Relaxed structures from a DFT study of N on O's site in amorphous Ga-Zn oxide (Ga:Zn = 2:1)

They can include metastable forms and reference structures, such as a clean host or a free molecule. Learned potentials proposed many of the starting structures, and made any amorphous part.

A periodic cell (Ga48NO95Zn24, charge +1), relaxed in r2SCAN:
168
Lattice="12.835 0 0 0 12.835 0 0 0 12.835" pbc="T T T"
Ga 9.152 8.027 0.062
O 1.1 12.727 0.101
Ga 5.028 2.203 0.22
Ga 10.893 3.181 0.332
O 1.397 9.986 0.256
O 3.73 8.365 0.355
O 9.232 3.736 0.467
O 6.767 2.564 0.606
O 11.536 12.1 0.57
O 8.989 0.318 0.66
Ga 1.926 1.377 0.713
O 9.381 9.839 0.657
O 10.813 7.235 0.842
O 5.55 6.031 0.876
Ga 3.217 10.071 0.854
O 0.693 7.112 0.963
Ga 0.248 11.186 1.169
O 3.611 1.708 1.251
O 8.52 7.029 1.547
O 6.158 0.045 1.65
Ga 7.596 1.153 1.579
Zn 1.608 5.486 1.558
Ga 4.221 7.169 1.591
O 12.049 9.767 1.94
Zn 10.636 0.383 2.016
O 11.13 2.451 2.036
Ga 6.883 6.573 2.047
Ga 0.112 8.198 2.304
Ga 10.259 10.018 2.29
O 1.086 1.668 2.423
O 0.116 4.748 2.567
O 3.15 6.117 2.604
Ga 10.137 6.909 2.606
O 5.625 7.916 2.605
O 3.641 10.559 2.599
O 4.994 3.744 2.817
O 1.063 11.616 2.827
Ga 12.713 2.995 2.884
O 8.172 2.134 2.996
O 9.871 11.656 2.987
Zn 5.018 12.056 2.993
Zn 3.689 2.289 3.115
Zn 9.616 3.397 3.115
Zn 6.766 3.464 3.388
O 7.255 5.423 3.436
O 1.529 8.645 3.424
O 9.612 8.656 3.369
O 10.247 5.239 3.533
O 11.868 7.253 3.456
Ga 0.589 0.316 3.702
Ga 2.164 10.349 3.735
Ga 4.032 4.967 3.785
O 11.612 0.577 3.958
O 4.423 0.77 4.001
Ga 5.711 9.066 4.032
O 6.184 10.839 4.047
O 2.737 3.667 4.162
Ga 12.116 5.581 4.235
O 12.601 3.17 4.745
Ga 10.218 12.019 4.769
O 7.102 8.066 4.889
Ga 6.757 6.191 5.031
Zn 1.37 7.597 5.014
Ga 8.746 8.945 4.969
O 0.935 5.696 5.135
O 4.931 5.934 5.12
O 9.661 3.096 5.186
O 4.353 9.058 5.238
O 1.349 0.597 5.331
O 6.649 2.812 5.255
Ga 1.382 3.89 5.334
Ga 5.435 1.398 5.389
O 8.712 10.772 5.352
O 2.179 10.643 5.51
Zn 11.259 1.919 5.574
Zn 9.652 4.994 5.554
Ga 7.008 11.386 5.626
O 11.54 11.241 5.771
O 9.536 0.59 5.86
Ga 8.235 2.029 5.862
O 6.859 0.355 6.028
O 11.302 5.78 6.072
Ga 2.896 0.687 6.319
O 7.937 5.543 6.272
Zn 4.362 7.447 6.319
Ga 3.989 10.541 6.321
O 4.069 2.145 6.449
O 9.646 8.381 6.419
O 4.289 12.354 6.405
O 12.78 8.427 6.459
O 2.484 7.301 6.58
Zn 0.149 12.349 6.577
Zn 11.141 9.609 6.659
O 1.837 3.897 7.114
Zn 1.483 9.426 7.076
O 6.027 10.603 7.058
O 11.915 1.052 7.3
Ga 12.071 6.912 7.3
Ga 2.009 5.741 7.45
Zn 10.025 0.017 7.635
O 8.116 2.878 7.684
Ga 7.525 4.669 7.876
Zn 9.128 7.316 7.859
O 5.499 7.509 7.886
O 3.111 10.141 7.919
Zn 5.829 12.467 7.921
O 2.003 0.559 7.977
Zn 4.808 3.023 7.963
O 0.526 11.06 8.069
O 5.739 4.626 8.343
Zn 1.774 2.47 8.493
O 0.526 6.23 8.463
O 10.96 7.743 8.546
Zn 6.044 9.26 8.476
O 10.422 11.052 8.485
O 7.909 12.593 8.644
Ga 2.342 11.673 8.732
O 5.938 1.551 8.812
O 3.076 5.831 8.945
O 8.319 5.997 8.903
Ga 4.876 6.164 8.959
Ga 11.838 1.496 9.101
Ga 7.882 1.625 9.079
O 10.014 1.324 9.208
O 4.232 12.281 9.34
Ga 12.058 11.116 9.388
O 7.775 9.682 9.537
Ga 8.802 11.199 9.501
O 3.445 2.576 9.65
O 0.147 2.833 9.616
Ga 4.6 1.11 10.035
Ga 1.434 6.508 10.138
O 12.329 12.784 10.201
Ga 11.327 8.011 10.302
O 5.194 9.395 10.39
O 2.05 11.049 10.457
O 2.161 8.14 10.631
O 12.28 9.668 10.554
Zn 8.15 6.56 10.729
Zn 4.015 10.932 10.743
O 5.013 6.483 10.77
O 8.104 2.068 10.877
O 12.559 6.89 11.057
O 9.599 11.827 11.068
Zn 9.684 0.967 11.178
Ga 3.029 3.587 11.205
N 1.727 4.938 11.194
O 9.791 7.638 11.176
Ga 6.875 9.458 11.194
Ga 1.226 9.607 11.233
Ga 0.321 3.587 11.314
Zn 4.003 8.047 11.266
O 7.301 4.943 11.505
O 5.073 0.903 11.752
O 11.405 1.86 11.937
Ga 12.355 0.243 12.039
O 4.667 3.714 11.993
Ga 5.603 5.33 12.033
O 7.412 7.941 12.027
O 1.676 2.48 12.083
O 7.144 11.019 12.135
Ga 7.892 3.356 12.162
O 12.047 4.48 12.527
O 2.316 5.195 12.565
O 4.111 11.172 12.616
Ga 8.857 11.442 12.715
Ga 12.175 6.388 12.786
Zn 5.713 12.144 12.777

A periodic cell (Ga48NO95Zn24, charge +1), relaxed in HSE06:
168
Lattice="12.835 0 0 0 12.835 0 0 0 12.835" pbc="T T T"
Ga 9.155 8.036 0.056
O 1.101 12.738 0.102
Ga 5.022 2.208 0.212
O 1.395 9.997 0.244
Ga 10.896 3.179 0.327
O 9.239 3.733 0.443
O 3.727 8.367 0.366
O 6.763 2.553 0.588
O 11.549 12.107 0.573
O 8.977 0.304 0.692
Ga 1.924 1.384 0.715
O 9.383 9.844 0.654
O 10.801 7.221 0.833
Ga 3.213 10.075 0.846
O 5.558 6.046 0.874
O 0.673 7.107 0.968
O 3.606 1.729 1.247
Ga 0.247 11.185 1.167
O 8.517 7.047 1.546
Ga 7.585 1.157 1.582
Zn 1.608 5.498 1.568
Ga 4.232 7.176 1.596
O 6.152 0.047 1.653
O 12.045 9.763 1.927
Zn 10.63 0.373 2.018
O 11.133 2.458 2.031
Ga 6.887 6.581 2.046
Ga 0.103 8.2 2.302
Ga 10.259 10.015 2.286
O 1.08 1.665 2.422
O 0.113 4.739 2.567
O 3.164 6.121 2.601
Ga 10.129 6.912 2.597
O 5.632 7.921 2.608
O 3.618 10.568 2.589
O 4.997 3.754 2.822
O 1.044 11.612 2.828
Ga 12.713 2.99 2.888
O 8.164 2.152 2.979
O 9.883 11.644 2.999
Zn 5.018 12.056 2.999
Zn 3.7 2.299 3.116
Zn 9.627 3.388 3.116
Zn 6.764 3.472 3.399
O 7.262 5.432 3.429
O 11.852 7.258 3.443
O 1.514 8.643 3.424
O 9.611 8.658 3.365
O 10.247 5.244 3.531
Ga 0.584 0.317 3.7
Ga 2.15 10.345 3.722
Ga 4.037 4.974 3.786
O 11.611 0.577 3.959
O 4.431 0.779 4.002
Ga 5.719 9.061 4.041
O 6.178 10.832 4.054
O 2.75 3.678 4.177
Ga 12.106 5.593 4.215
O 12.624 3.144 4.744
Ga 10.206 12.016 4.776
O 7.111 8.063 4.886
Ga 6.773 6.191 5.024
Zn 1.385 7.583 5.015
Ga 8.748 8.948 4.962
O 0.914 5.694 5.102
O 4.952 5.934 5.111
O 9.665 3.088 5.188
O 1.356 0.561 5.326
O 6.657 2.789 5.254
Ga 1.38 3.909 5.326
O 4.374 9.052 5.252
O 8.699 10.768 5.346
Ga 5.437 1.387 5.395
O 2.187 10.614 5.495
Zn 11.264 1.915 5.574
Zn 9.665 4.985 5.554
Ga 6.998 11.378 5.632
O 11.532 11.238 5.766
O 9.525 0.586 5.864
Ga 8.24 2.031 5.868
O 6.848 0.341 6.04
O 11.308 5.78 6.073
Ga 2.895 0.682 6.317
O 7.942 5.534 6.265
Zn 4.377 7.435 6.321
Ga 3.983 10.534 6.317
O 9.654 8.38 6.404
O 4.278 12.344 6.392
O 4.076 2.129 6.459
O 12.8 8.406 6.464
O 2.504 7.247 6.564
Zn 11.169 9.576 6.594
Zn 0.133 12.356 6.58
O 1.838 3.903 7.105
Zn 1.47 9.456 7.071
O 6.023 10.607 7.066
O 11.91 1.055 7.309
Ga 12.092 6.891 7.304
Ga 2.032 5.727 7.476
Zn 10.009 0.033 7.65
O 8.108 2.88 7.687
Ga 7.53 4.674 7.873
Zn 9.156 7.311 7.855
O 5.496 7.508 7.901
O 3.102 10.153 7.913
Zn 5.819 12.472 7.913
O 2.005 0.562 7.972
Zn 4.819 3.021 7.968
O 0.519 11.07 8.07
O 5.745 4.632 8.336
Zn 1.774 2.474 8.491
O 0.544 6.222 8.471
O 10.978 7.719 8.544
Zn 6.042 9.263 8.485
O 10.413 11.079 8.51
Ga 2.339 11.681 8.728
O 7.92 12.612 8.651
O 5.932 1.551 8.823
O 8.328 5.994 8.895
O 3.09 5.821 8.965
Ga 4.886 6.162 8.97
Ga 11.839 1.497 9.107
Ga 7.87 1.633 9.082
O 10.021 1.352 9.208
O 4.224 12.29 9.338
Ga 12.052 11.121 9.387
O 7.766 9.709 9.549
Ga 8.799 11.216 9.513
O 0.148 2.831 9.623
O 3.442 2.576 9.657
Ga 4.592 1.111 10.037
Ga 1.435 6.506 10.152
O 12.32 12.784 10.208
Ga 11.332 8.006 10.297
O 5.194 9.395 10.401
O 2.045 11.043 10.444
O 12.284 9.663 10.537
O 2.158 8.137 10.641
Zn 8.169 6.545 10.731
Zn 4.009 10.931 10.734
O 5.016 6.478 10.777
O 8.104 2.075 10.871
O 12.559 6.89 11.059
O 9.574 11.844 11.085
Zn 9.688 0.977 11.161
Ga 3.025 3.587 11.206
N 1.729 4.943 11.213
O 9.802 7.639 11.175
Ga 6.873 9.465 11.199
Ga 1.224 9.608 11.225
Ga 0.327 3.597 11.312
Zn 4.004 8.043 11.276
O 7.297 4.94 11.51
O 5.057 0.908 11.752
O 11.399 1.851 11.944
Ga 12.36 0.247 12.043
O 4.655 3.725 12.001
Ga 5.605 5.33 12.04
O 7.429 7.949 12.013
O 1.672 2.489 12.087
Ga 7.891 3.354 12.158
O 7.135 11.012 12.155
O 12.042 4.478 12.516
O 2.294 5.193 12.559
O 4.109 11.164 12.607
Ga 8.841 11.447 12.727
Ga 12.166 6.384 12.782
Zn 5.701 12.146 12.783

A periodic cell (Ga48NO95Zn24, net moment 1 μB), relaxed in r2SCAN:
168
Lattice="12.835 0 0 0 12.835 0 0 0 12.835" pbc="T T T"
O 1.138 12.828 0.032
Ga 4.996 2.18 0.068
Ga 9.152 8.017 0.078
O 1.412 9.988 0.239
Ga 10.93 3.207 0.275
O 9.25 3.72 0.409
O 3.723 8.241 0.408
O 6.732 2.532 0.525
O 8.997 0.318 0.631
O 9.373 9.839 0.648
O 11.578 12.114 0.555
O 3.002 5.399 0.739
Ga 1.891 1.456 0.767
O 5.654 5.966 0.88
O 10.838 7.238 0.856
Ga 3.255 9.951 0.872
O 0.705 7.021 1.04
Ga 0.269 11.187 1.138
O 3.624 1.753 1.202
Ga 7.578 1.154 1.53
Ga 4.085 6.832 1.52
O 8.525 7.037 1.564
O 6.198 12.815 1.607
O 12.038 9.783 1.913
Zn 10.632 0.394 1.982
O 11.131 2.492 1.994
Zn 1.607 5.54 2.013
Ga 6.873 6.617 2.088
Ga 0.082 8.213 2.29
Ga 10.248 10.024 2.284
O 1.083 1.695 2.471
Ga 10.138 6.915 2.617
O 5.537 7.836 2.588
O 3.653 10.569 2.581
O 0.043 4.754 2.699
O 1.065 11.643 2.783
O 8.16 2.172 2.92
Ga 12.662 2.978 2.94
O 4.999 3.842 2.885
O 9.841 11.669 2.95
Zn 5.035 12.045 2.96
Zn 3.74 2.339 3.064
Zn 9.61 3.428 3.079
O 3.161 6.344 3.135
O 1.564 8.675 3.296
Zn 6.786 3.5 3.377
O 9.605 8.672 3.373
O 10.23 5.261 3.545
O 7.268 5.454 3.478
O 11.854 7.288 3.467
Ga 0.569 0.316 3.697
Ga 2.155 10.37 3.683
O 11.588 0.597 3.888
O 4.486 0.802 3.909
Ga 4.086 4.947 4.002
Ga 5.664 9.019 3.97
O 6.156 10.795 4.025
O 2.736 3.651 4.174
Ga 12.127 5.672 4.317
Zn 2.067 7.308 4.559
Ga 10.175 12.034 4.731
O 12.603 3.097 4.798
O 7.086 8.072 4.874
Ga 8.73 8.954 4.971
Ga 6.785 6.204 5.081
O 6.654 2.808 5.227
O 9.649 3.099 5.155
O 0.998 5.679 5.172
O 4.343 9.016 5.226
O 1.344 0.573 5.312
O 4.992 5.872 5.341
O 8.688 10.785 5.328
Ga 5.432 1.394 5.354
Ga 1.372 3.828 5.353
Zn 9.653 4.989 5.535
O 2.167 10.635 5.452
Zn 11.224 1.896 5.577
Ga 6.97 11.366 5.6
O 11.494 11.292 5.739
O 9.51 0.604 5.827
Ga 8.224 2.038 5.853
O 6.839 0.336 5.994
O 11.3 5.803 6.064
Ga 2.882 0.689 6.321
O 7.976 5.557 6.314
Ga 3.959 10.526 6.274
O 4.269 12.338 6.329
O 4.066 2.136 6.395
O 2.492 7.372 6.438
Zn 4.411 7.486 6.433
O 9.576 8.417 6.464
O 12.604 8.585 6.604
Zn 0.149 12.328 6.559
Zn 11.036 9.724 6.745
Zn 1.478 9.32 6.911
O 6.003 10.592 7.047
O 1.825 3.92 7.121
O 11.878 1.009 7.267
Ga 1.932 5.804 7.3
Ga 11.991 7.014 7.278
Zn 9.977 12.832 7.61
O 8.113 2.858 7.672
Zn 9.036 7.29 7.845
O 1.973 0.524 7.945
Ga 7.499 4.639 7.887
O 3.075 10.089 7.851
Zn 5.776 12.456 7.878
Zn 4.729 2.998 7.993
O 5.554 7.488 7.958
O 0.517 11.062 8.042
O 5.715 4.598 8.332
O 0.503 6.329 8.364
Zn 1.844 2.488 8.537
Zn 6.04 9.272 8.486
O 10.431 11.003 8.462
O 10.84 7.601 8.611
O 7.978 12.552 8.575
Ga 2.314 11.621 8.677
O 5.95 1.462 8.772
O 3.036 5.985 8.799
O 8.279 5.962 8.919
Ga 7.853 1.576 9.048
Ga 4.854 6.117 8.977
Ga 11.838 1.428 9.061
O 10.018 1.311 9.188
O 4.204 12.231 9.292
Ga 12.078 11.082 9.363
O 3.494 2.543 9.498
O 7.781 9.656 9.535
Ga 8.813 11.165 9.488
O 0.166 2.719 9.602
Ga 4.515 1.106 9.965
Ga 1.449 6.597 9.987
O 12.308 12.744 10.19
Ga 11.319 7.978 10.305
O 5.194 9.368 10.389
O 2.029 11.049 10.429
O 12.274 9.643 10.537
O 2.196 8.165 10.621
Zn 8.19 6.543 10.728
Zn 3.995 10.919 10.717
O 8.09 2.012 10.846
O 4.926 6.407 10.8
N 1.673 4.948 10.873
Zn 9.695 0.947 11.14
O 12.62 6.941 11.071
O 9.602 11.802 11.053
Ga 0.344 3.601 11.193
O 9.811 7.594 11.221
Ga 6.872 9.436 11.19
Ga 1.227 9.606 11.215
Zn 4.026 8.037 11.319
O 7.332 4.893 11.433
O 5.037 0.833 11.678
O 11.395 1.853 11.908
Ga 12.362 0.255 12.011
O 4.608 3.749 11.968
Ga 5.676 5.299 12.029
O 7.417 7.917 12.016
Ga 7.91 3.312 12.118
O 7.141 11.006 12.109
Ga 2.865 4.282 12.173
O 12.05 4.514 12.41
O 1.575 2.876 12.466
O 4.147 11.03 12.598
Ga 8.84 11.438 12.698
Zn 5.679 12.11 12.745
Ga 12.204 6.393 12.784

A periodic cell (Ga48NO95Zn24, net moment 1 μB), relaxed in HSE06:
168
Lattice="12.835 0 0 0 12.835 0 0 0 12.835" pbc="T T T"
O 1.144 0.005 0.029
Ga 4.992 2.181 0.061
Ga 9.151 8.025 0.073
O 1.41 10 0.231
Ga 10.933 3.204 0.271
O 9.258 3.715 0.37
O 3.722 8.25 0.419
O 6.732 2.519 0.5
O 9.376 9.843 0.646
O 11.593 12.123 0.555
O 8.988 0.304 0.659
O 2.997 5.414 0.744
Ga 1.892 1.461 0.769
O 10.822 7.22 0.849
O 5.652 5.979 0.88
Ga 3.251 9.96 0.865
O 0.683 7.018 1.041
Ga 0.263 11.182 1.138
O 3.619 1.774 1.197
Ga 7.571 1.158 1.527
Ga 4.085 6.84 1.524
O 8.517 7.056 1.564
O 6.189 12.825 1.607
O 12.03 9.776 1.897
Zn 10.631 0.382 1.986
O 11.136 2.505 1.992
Zn 1.602 5.558 2.02
Ga 6.871 6.626 2.085
Ga 0.072 8.213 2.286
Ga 10.244 10.018 2.283
O 1.081 1.694 2.469
Ga 10.127 6.915 2.609
O 5.541 7.841 2.592
O 3.628 10.583 2.569
O 0.045 4.748 2.707
O 1.042 11.637 2.784
O 8.155 2.194 2.896
Ga 12.665 2.976 2.944
O 4.999 3.847 2.893
O 9.856 11.656 2.963
Zn 5.034 12.046 2.964
Zn 3.744 2.346 3.066
Zn 9.625 3.419 3.085
O 3.17 6.349 3.137
O 1.546 8.671 3.296
Zn 6.785 3.51 3.381
O 9.603 8.671 3.375
O 10.227 5.267 3.546
O 7.268 5.463 3.469
O 11.839 7.293 3.452
Ga 0.565 0.318 3.692
Ga 2.139 10.366 3.67
O 11.589 0.602 3.884
O 4.489 0.808 3.911
Ga 4.09 4.953 4.002
Ga 5.674 9.012 3.978
O 6.148 10.789 4.029
O 2.747 3.663 4.191
Ga 12.114 5.686 4.304
Zn 2.061 7.304 4.559
Ga 10.157 12.027 4.741
O 12.629 3.074 4.798
O 7.097 8.067 4.871
Ga 8.734 8.954 4.971
O 0.975 5.692 5.147
Ga 6.798 6.203 5.074
O 6.667 2.786 5.219
O 9.658 3.092 5.158
O 4.365 9.009 5.238
O 1.353 0.53 5.302
Ga 1.368 3.861 5.346
O 5.01 5.87 5.333
O 8.67 10.782 5.318
Ga 5.436 1.389 5.352
O 2.172 10.599 5.438
Zn 9.662 4.981 5.539
Zn 11.234 1.888 5.573
Ga 6.956 11.358 5.604
O 11.476 11.293 5.744
O 9.5 0.602 5.827
Ga 8.233 2.041 5.858
O 6.823 0.321 6.002
O 11.302 5.809 6.062
Ga 2.882 0.681 6.314
O 7.977 5.545 6.308
Ga 3.948 10.513 6.269
O 4.255 12.32 6.315
O 4.076 2.114 6.402
O 2.505 7.343 6.435
Zn 4.423 7.472 6.432
O 9.57 8.428 6.468
O 12.605 8.578 6.623
Zn 0.136 12.327 6.557
Zn 11.04 9.719 6.747
Zn 1.476 9.323 6.908
O 1.834 3.938 7.11
O 6 10.595 7.055
O 11.88 1.01 7.269
Ga 1.957 5.803 7.329
Ga 12.006 7.001 7.282
Zn 9.975 0.011 7.621
O 8.102 2.856 7.673
O 3.066 10.096 7.847
O 1.978 0.526 7.936
Ga 7.5 4.642 7.886
Zn 9.056 7.285 7.852
Zn 5.741 12.46 7.855
Zn 4.741 2.991 7.998
O 5.55 7.488 7.971
O 0.514 11.071 8.044
O 5.718 4.602 8.328
O 0.518 6.328 8.37
Zn 1.852 2.493 8.529
Zn 6.04 9.273 8.494
O 10.437 11.008 8.478
O 10.854 7.581 8.614
O 8.014 12.568 8.574
Ga 2.308 11.624 8.671
O 5.948 1.446 8.776
O 3.046 5.991 8.822
O 8.286 5.953 8.916
Ga 7.843 1.573 9.043
Ga 4.862 6.117 8.989
Ga 11.854 1.431 9.06
O 10.041 1.342 9.184
O 4.192 12.235 9.289
Ga 12.082 11.085 9.367
O 3.501 2.536 9.491
O 7.777 9.68 9.545
Ga 8.82 11.175 9.493
O 0.178 2.718 9.608
Ga 4.51 1.099 9.964
Ga 1.452 6.599 9.997
O 12.304 12.745 10.194
Ga 11.323 7.974 10.305
O 5.197 9.368 10.399
O 2.022 11.041 10.416
O 12.278 9.638 10.528
O 2.193 8.163 10.636
Zn 8.206 6.524 10.735
Zn 3.985 10.913 10.707
O 8.094 2.012 10.83
O 4.933 6.404 10.807
N 1.67 4.95 10.889
Zn 9.709 0.957 11.112
O 12.62 6.94 11.073
O 9.585 11.816 11.062
Ga 0.343 3.6 11.197
O 9.819 7.593 11.222
Ga 6.873 9.443 11.193
Ga 1.224 9.605 11.212
Zn 4.029 8.032 11.328
O 7.322 4.888 11.439
O 5.025 0.835 11.676
O 11.405 1.851 11.911
Ga 12.373 0.259 12.012
O 4.597 3.757 11.983
Ga 5.672 5.298 12.038
O 7.431 7.925 12.003
Ga 7.909 3.306 12.103
O 7.138 11 12.127
Ga 2.858 4.286 12.197
O 12.048 4.511 12.406
O 1.57 2.884 12.473
O 4.144 11.027 12.587
Ga 8.833 11.443 12.704
Zn 5.673 12.111 12.748
Ga 12.192 6.39 12.779

A periodic cell (Ga48NO95Zn24, charge -1), relaxed in r2SCAN:
168
Lattice="12.835 0 0 0 12.835 0 0 0 12.835" pbc="T T T"
O 1.144 0.009 0.038
Ga 4.933 2.194 0.033
Ga 9.131 8.02 0.084
Ga 10.88 3.175 0.325
O 1.416 9.983 0.262
O 3.757 8.257 0.381
O 6.679 2.501 0.503
O 9.19 3.658 0.459
O 2.972 5.456 0.627
O 11.587 12.117 0.567
O 8.991 0.313 0.652
O 9.34 9.845 0.659
Ga 1.863 1.49 0.786
O 5.646 5.944 0.856
O 10.822 7.285 0.87
Ga 3.267 9.953 0.865
O 0.676 7.026 1.024
Ga 0.279 11.199 1.149
O 3.607 1.743 1.208
Ga 7.555 1.153 1.527
Ga 4.078 6.823 1.471
O 8.513 7.013 1.562
O 6.24 12.748 1.572
Zn 1.598 5.518 1.934
O 12.033 9.796 1.916
Zn 10.638 0.391 1.991
O 11.117 2.486 2.045
Ga 6.86 6.579 2.08
Ga 0.067 8.22 2.276
Ga 10.242 10.029 2.281
O 1.076 1.699 2.501
Ga 10.127 6.916 2.623
O 5.542 7.819 2.573
O 3.67 10.571 2.573
O 0.055 4.75 2.697
O 1.07 11.656 2.793
O 8.119 2.164 2.928
O 4.977 3.852 2.876
Zn 5.067 12.028 2.932
Ga 12.664 2.981 2.978
O 9.872 11.669 2.975
Zn 3.727 2.336 3.08
Zn 9.575 3.418 3.092
O 3.151 6.323 3.074
O 1.571 8.696 3.243
Zn 6.741 3.472 3.419
O 9.601 8.67 3.367
O 10.224 5.256 3.539
O 7.253 5.431 3.483
O 11.852 7.283 3.459
Ga 0.593 0.319 3.742
Ga 2.169 10.38 3.671
O 4.577 0.815 3.837
O 11.606 0.603 3.916
Ga 5.699 9.023 3.935
Ga 4.071 4.956 3.997
O 6.224 10.79 3.986
O 2.732 3.658 4.203
Ga 12.136 5.669 4.314
Zn 2.066 7.306 4.47
O 12.605 3.144 4.838
Ga 10.237 12.042 4.751
O 7.104 8.065 4.859
Ga 8.748 8.947 4.978
Ga 6.779 6.203 5.082
O 9.639 3.08 5.151
O 1.009 5.715 5.154
O 4.375 9.065 5.178
O 1.383 0.633 5.322
O 6.629 2.782 5.262
O 4.975 5.906 5.322
O 8.731 10.776 5.338
Ga 5.41 1.33 5.369
Ga 1.388 3.86 5.408
O 2.166 10.651 5.439
Zn 9.652 4.971 5.529
Zn 11.241 1.896 5.597
Ga 7.009 11.357 5.579
O 9.528 0.595 5.844
O 11.541 11.324 5.795
Ga 8.215 2.006 5.853
O 6.874 0.322 5.979
O 11.3 5.775 6.061
Ga 3.966 10.556 6.244
O 7.975 5.546 6.306
O 2.507 7.486 6.33
O 4.301 12.368 6.285
Ga 2.863 0.694 6.44
O 4.046 2.127 6.373
Zn 4.43 7.556 6.411
O 9.588 8.407 6.471
O 12.58 8.541 6.486
Zn 0.249 12.327 6.669
Zn 1.457 9.292 6.838
Zn 11.068 9.729 6.751
O 6.03 10.59 7.019
O 1.895 4.095 7.147
Ga 1.961 5.973 7.241
O 11.892 0.992 7.271
Ga 11.974 7.018 7.257
Zn 10.038 12.806 7.613
O 8.135 2.844 7.675
O 3.12 9.999 7.802
O 1.881 0.219 7.896
Zn 4.744 2.984 7.944
Ga 7.513 4.621 7.88
Zn 9.024 7.299 7.86
O 5.637 7.492 7.888
Zn 5.824 12.423 7.891
O 0.468 10.846 8.084
O 5.727 4.588 8.307
O 0.528 6.417 8.336
Zn 6.051 9.278 8.463
O 10.426 10.975 8.488
O 10.841 7.613 8.607
O 7.964 12.531 8.587
O 3.099 6.137 8.705
Ga 2.3 11.444 8.672
O 5.961 1.448 8.754
O 8.28 5.95 8.921
Ga 4.9 6.142 8.92
Ga 7.864 1.556 9.042
Zn 1.901 3.464 9.03
Ga 11.889 1.425 9.056
O 10.044 1.273 9.183
O 4.247 12.17 9.274
O 3.488 2.466 9.366
Ga 12.063 11.03 9.412
O 7.785 9.638 9.53
Ga 8.811 11.155 9.497
O 0.058 2.778 9.67
Ga 4.488 1.066 9.908
Ga 1.43 6.487 10.02
O 12.316 12.715 10.2
Ga 11.309 7.945 10.314
O 5.191 9.338 10.366
O 2.054 10.938 10.438
N 1.679 4.741 10.623
O 12.246 9.606 10.618
Zn 8.17 6.519 10.739
O 2.155 8.065 10.688
Zn 4.016 10.903 10.723
O 8.102 1.995 10.841
O 4.97 6.407 10.753
Zn 9.717 0.936 11.122
O 12.576 6.865 11.062
O 9.597 11.789 11.066
O 9.795 7.563 11.232
Ga 6.861 9.423 11.177
Ga 0.258 3.67 11.267
Zn 4.011 8.004 11.281
Ga 1.215 9.531 11.252
O 7.316 4.866 11.437
O 4.984 0.843 11.643
O 4.546 3.753 11.934
Ga 12.367 0.258 12.016
O 11.359 1.829 11.961
Ga 5.643 5.27 12.002
O 7.406 7.914 12.02
Ga 7.88 3.279 12.121
Ga 2.782 4.328 12.059
O 7.126 11.008 12.072
O 11.943 4.529 12.477
O 1.495 2.939 12.556
O 4.149 11.043 12.597
Ga 8.809 11.447 12.704
Zn 5.672 12.143 12.695
Ga 12.157 6.396 12.793
